Relaxed structures: P42/nmc ZrO2(100) on I4/mmm Ba2ZrS4(001)

4 cells of ZrO2(100) on 3 of Ba2ZrS4(001), with [010] along [1-10]; the film is strained by +1.1% and −2.5% in the plane and +1.6% along its normal. The learned potential PET-MAD placed the film on the substrate, for up to three pairs of terminations. DFT then relaxed up to 6 Å on each side of the interface, with the rest of the substrate held and the rest of the film rigid, and the same atoms of each slab alone.

The interface (18 Ba, 88 O, 36 S and 53 Zr atoms), relaxed in r2SCAN+rVV10:
195
Lattice="4.9585 4.9585 0 -9.917 4.9585 0 0 0 56" pbc="T T F"
S -4.964 4.953 7.115
S -0.006 4.953 7.115
S 4.952 4.953 7.115
Ba -2.472 2.478 7.55
Ba -7.431 7.436 7.55
Ba -2.472 7.436 7.55
S -4.952 2.476 9.689
S 0.006 2.477 9.689
Zr -9.914 4.956 9.653
S -7.437 4.956 9.688
Zr -4.955 4.956 9.653
S -2.478 4.956 9.688
Zr 0.003 4.956 9.653
S 2.48 4.956 9.688
S -4.952 7.435 9.689
Ba -2.479 2.479 11.925
Ba 2.479 2.479 11.925
Ba -2.479 7.438 11.925
S 0 0 12.267
S -4.958 4.958 12.267
S 0 4.958 12.267
S -2.479 2.479 14.991
S 2.479 2.479 14.991
S -2.479 7.438 14.991
Ba 0 0 15.334
Ba -4.958 4.958 15.334
Ba 0 4.958 15.334
S -4.958 2.479 17.57
Zr -2.479 2.479 17.57
S 0 2.479 17.57
Zr 2.479 2.479 17.57
S -7.438 4.958 17.57
S -2.479 4.958 17.57
S 2.479 4.958 17.57
S -4.958 7.438 17.57
Zr -2.479 7.438 17.57
Ba 0 0 19.806
Ba -4.958 4.958 19.806
Ba 0 4.958 19.806
S -2.479 2.479 20.149
S 2.479 2.479 20.149
S -2.479 7.438 20.149
S 0 0 22.873
S -4.958 4.958 22.873
S 0 4.958 22.873
Ba -2.479 2.479 23.215
Ba 2.479 2.479 23.215
Ba -2.479 7.438 23.215
S -0.134 2.495 25.286
S 2.489 4.815 25.271
Zr -4.916 4.998 25.367
Zr -0.042 0.103 25.49
S -4.842 2.502 25.515
Zr 0.091 4.935 25.506
S -7.422 5.068 25.503
S -2.435 5.109 25.568
S -4.818 7.485 25.558
Ba -2.293 7.684 27.561
Ba -7.046 7.486 27.82
Ba -2.435 2.938 27.914
S -0.426 0.261 28.003
S 0.266 4.554 27.995
S -5.055 4.864 27.997
O -1.203 2.867 30.32
O 3.054 3.529 30.343
O -7.374 4.108 30.33
O -4.789 6.735 30.446
O -0.596 7.343 30.444
O 0.756 1.279 30.54
O -3.011 4.904 30.458
O 1.477 5.502 30.5
Zr -1.438 0.8 30.634
Zr -5.251 4.587 30.606
Zr 0.883 3.427 30.666
Zr -2.776 7.067 30.894
Zr -5.87 7.655 32.032
Zr -2.127 3.907 32.062
Zr -8.29 5.206 32.057
Zr 0.425 6.449 32.058
O -0.067 4.347 32.198
O -6.245 5.568 32.178
O -2.434 1.866 32.334
O 1.88 2.544 32.335
O -4.347 3.701 32.27
O 4.321 4.877 32.255
O -1.827 6.165 32.398
O -3.726 8.069 32.387
O -2.537 4.336 34.118
O -8.727 5.605 34.092
O -0.006 6.867 34.125
O -6.223 8.085 34.121
O -0.645 2.508 34.25
O -6.848 3.759 34.249
O 1.809 4.991 34.218
Zr 3.755 5.528 34.231
O -4.386 6.21 34.23
Zr 1.299 3.039 34.26
Zr -4.893 4.258 34.251
Zr -2.45 6.778 34.28
O -2.28 1.65 35.974
O 2.048 2.283 35.974
O -4.15 3.522 35.974
Zr -1.784 3.633 35.973
O 0.2 4.129 35.974
O 4.527 4.762 35.974
Zr -7.982 4.872 35.973
O -5.998 5.369 35.974
O -1.671 6.002 35.974
Zr 0.695 6.112 35.973
Zr -5.503 7.352 35.973
O -3.519 7.848 35.974
O -0.648 2.491 37.8
Zr 1.336 2.985 37.8
O -6.846 3.731 37.8
Zr -4.862 4.225 37.8
O -2.496 4.338 37.8
O 1.831 4.97 37.8
Zr 3.816 5.464 37.8
O -8.694 5.577 37.8
O -4.367 6.21 37.8
Zr -2.382 6.704 37.8
O -0.017 6.817 37.8
O -6.215 8.056 37.8
O -2.28 1.65 39.626
O 2.048 2.283 39.626
O -4.15 3.522 39.626
Zr -1.784 3.633 39.625
O 0.2 4.129 39.626
O 4.527 4.762 39.626
Zr -7.982 4.872 39.625
O -5.998 5.369 39.626
O -1.671 6.002 39.626
Zr 0.695 6.112 39.625
Zr -5.503 7.352 39.625
O -3.519 7.848 39.626
O -0.648 2.491 41.452
Zr 1.336 2.985 41.451
O -6.846 3.731 41.452
Zr -4.862 4.225 41.451
O -2.496 4.338 41.452
O 1.831 4.97 41.452
Zr 3.816 5.464 41.451
O -8.694 5.577 41.452
O -4.367 6.21 41.452
Zr -2.382 6.704 41.451
O -0.017 6.817 41.452
O -6.215 8.056 41.452
O -2.28 1.65 43.278
O 2.048 2.283 43.277
O -4.15 3.522 43.277
Zr -1.784 3.633 43.276
O 0.2 4.129 43.278
O 4.527 4.762 43.277
Zr -7.982 4.872 43.276
O -5.998 5.369 43.278
O -1.671 6.002 43.277
Zr 0.695 6.112 43.276
Zr -5.503 7.352 43.276
O -3.519 7.848 43.278
O -0.66 2.508 45.001
Zr 1.284 3.042 44.974
O -6.858 3.747 45.001
Zr -4.914 4.282 44.974
O 1.819 4.987 45.001
Zr 3.764 5.521 44.974
O -4.379 6.227 45.001
Zr -2.434 6.761 44.974
O -2.517 4.37 45.145
O -8.715 5.609 45.145
O -0.038 6.849 45.145
O -6.236 8.089 45.145
O 1.804 2.526 46.938
O -4.394 3.765 46.938
O 4.283 5.005 46.938
O -1.915 6.245 46.938
O -2.561 1.934 47.007
O -0.082 4.414 47.007
O -6.28 5.653 47.007
O -3.801 8.133 47.007
Zr -2.166 4.017 47.261
Zr -8.364 5.256 47.261
Zr 0.313 6.496 47.261
Zr -5.885 7.735 47.261
Zr -1.583 0.954 48.516
Zr 0.896 3.433 48.516
Zr -5.302 4.673 48.516
Zr -2.823 7.152 48.516
O 0.594 1.256 48.813
O 3.073 3.735 48.813
O -3.125 4.975 48.813
O -0.645 7.454 48.813
O -1.161 3.012 48.886
O -7.359 4.251 48.886
O 1.318 5.491 48.886
O -4.88 6.731 48.886

The strained slab of P42/nmc ZrO2(100) alone (88 O and 44 Zr atoms), relaxed in r2SCAN+rVV10:
132
Lattice="4.9585 4.9585 0 -9.917 4.9585 0 0 0 32" pbc="T T F"
O 0.601 1.248 6.825
O -1.161 3.012 6.754
O 3.08 3.729 6.827
O -7.359 4.252 6.754
O -3.118 4.969 6.826
O 1.319 5.49 6.755
O -4.879 6.73 6.755
O -0.638 7.447 6.826
Zr -1.574 0.946 7.114
Zr 0.904 3.425 7.114
Zr -5.293 4.665 7.114
Zr -2.814 7.144 7.114
Zr -2.154 4.005 8.376
Zr -8.352 5.245 8.376
Zr 0.325 6.484 8.376
Zr -5.873 7.724 8.376
O -2.542 1.914 8.635
O -0.063 4.393 8.636
O -6.261 5.633 8.636
O -3.782 8.112 8.636
O 1.822 2.508 8.683
O -4.376 3.748 8.683
O 4.301 4.987 8.683
O -1.897 6.227 8.683
O -2.517 4.368 10.48
O -8.715 5.608 10.48
O -0.038 6.848 10.48
O -6.236 8.087 10.48
O -0.657 2.508 10.62
Zr 1.289 3.04 10.647
O -6.855 3.747 10.62
Zr -4.909 4.28 10.647
O 1.822 4.987 10.62
Zr 3.768 5.52 10.647
O -4.376 6.226 10.62
Zr -2.43 6.759 10.647
O -2.273 1.645 12.35
O 2.054 2.277 12.349
O -4.144 3.517 12.349
Zr -1.778 3.627 12.349
O 0.206 4.124 12.35
O 4.534 4.757 12.349
Zr -7.976 4.867 12.349
O -5.992 5.363 12.35
O -1.664 5.996 12.349
Zr 0.701 6.106 12.349
Zr -5.497 7.346 12.349
O -3.513 7.843 12.35
O -0.642 2.486 14.176
Zr 1.343 2.98 14.175
O -6.84 3.725 14.176
Zr -4.855 4.219 14.175
O -2.489 4.332 14.175
O 1.837 4.965 14.176
Zr 3.822 5.459 14.175
O -8.688 5.572 14.175
O -4.361 6.204 14.176
Zr -2.376 6.699 14.175
O -0.01 6.811 14.175
O -6.208 8.051 14.175
O -2.273 1.645 16.001
O 2.054 2.277 16.001
O -4.144 3.517 16.001
Zr -1.778 3.627 16
O 0.206 4.124 16.001
O 4.534 4.757 16.001
Zr -7.976 4.867 16
O -5.992 5.363 16.001
O -1.664 5.996 16.001
Zr 0.701 6.106 16
Zr -5.497 7.346 16
O -3.513 7.843 16.001
O -0.642 2.486 17.827
Zr 1.343 2.98 17.827
O -6.84 3.725 17.827
Zr -4.855 4.219 17.827
O -2.489 4.332 17.827
O 1.837 4.965 17.827
Zr 3.822 5.459 17.827
O -8.688 5.572 17.827
O -4.361 6.204 17.827
Zr -2.376 6.699 17.827
O -0.01 6.811 17.827
O -6.208 8.051 17.827
O -2.273 1.645 19.653
O 2.054 2.277 19.653
O -4.144 3.517 19.653
Zr -1.778 3.627 19.652
O 0.206 4.124 19.653
O 4.534 4.757 19.653
Zr -7.976 4.867 19.652
O -5.992 5.363 19.653
O -1.664 5.996 19.653
Zr 0.701 6.106 19.652
Zr -5.497 7.346 19.652
O -3.513 7.843 19.653
Zr 1.291 3.037 21.349
Zr -4.907 4.276 21.349
Zr 3.77 5.516 21.349
Zr -2.428 6.755 21.349
O -0.653 2.502 21.377
O -6.852 3.742 21.377
O 1.826 4.982 21.377
O -4.372 6.221 21.377
O -2.511 4.364 21.52
O -8.709 5.604 21.52
O -0.031 6.844 21.52
O -6.229 8.083 21.52
O 1.81 2.52 23.314
O -4.388 3.76 23.314
O 4.289 5 23.314
O -1.909 6.239 23.314
O -2.555 1.929 23.382
O -0.076 4.408 23.382
O -6.274 5.648 23.382
O -3.794 8.127 23.382
Zr -2.159 4.011 23.637
Zr -8.357 5.251 23.637
Zr 0.32 6.49 23.637
Zr -5.878 7.73 23.637
Zr -1.577 0.949 24.892
Zr 0.902 3.428 24.892
Zr -5.296 4.667 24.892
Zr -2.817 7.147 24.892
O 0.601 1.25 25.188
O 3.08 3.73 25.188
O -3.118 4.969 25.188
O -0.639 7.449 25.188
O -1.155 3.006 25.262
O -7.353 4.246 25.262
O 1.325 5.485 25.262
O -4.873 6.725 25.262
